Relaxed crystal structures

KLa2CuS4 (Cmcm), relaxed in r2SCAN:
{"group": "Cmcm", "cell": {"a": 4.142, "b": 14.122, "c": 14.12}, "sites": [["K", "4c", 0, 0.1066, 0.25], ["La", "8f", 0, 0.3654, 0.0616], ["Cu", "4c", 0, 0.8363, 0.25], ["S", "4a", 0, 0, 0], ["S", "4c", 0, 0.4275, 0.25], ["S", "8f", 0, 0.262, 0.6172]]}

KLa2CuSeS3 (Cmcm), relaxed in r2SCAN:
{"group": "Cmcm", "cell": {"a": 4.207, "b": 14.347, "c": 14.172}, "sites": [["K", "4c", 0, 0.1015, 0.25], ["La", "8f", 0, 0.3608, 0.0634], ["Cu", "4c", 0, 0.8329, 0.25], ["Se", "4a", 0, 0, 0], ["S", "4c", 0, 0.4228, 0.25], ["S", "8f", 0, 0.2628, 0.6172]]}

KLa2CuTeS3 (Cmcm), relaxed in r2SCAN:
{"group": "Cmcm", "cell": {"a": 4.24, "b": 14.559, "c": 14.466}, "sites": [["K", "4c", 0, 0.1375, 0.25], ["La", "8f", 0, 0.367, 0.0505], ["Cu", "4c", 0, 0.8396, 0.25], ["S", "4a", 0, 0, 0], ["Te", "4c", 0, 0.4488, 0.25], ["S", "8f", 0, 0.2516, 0.6144]]}

KLa2CuTeS3 (R3m), relaxed in r2SCAN:
{"group": "R3m", "cell": {"a": 4.342, "c": 41.144}, "sites": [["K", "3a", 0, 0, 0], ["La", "3a", 0, 0, 0.4199], ["La", "3a", 0, 0, 0.5773], ["Cu", "3a", 0, 0, 0.1756], ["Te", "3a", 0, 0, 0.8611], ["S", "3a", 0, 0, 0.7149], ["S", "3a", 0, 0, 0.1204], ["S", "3a", 0, 0, 0.2791]]}
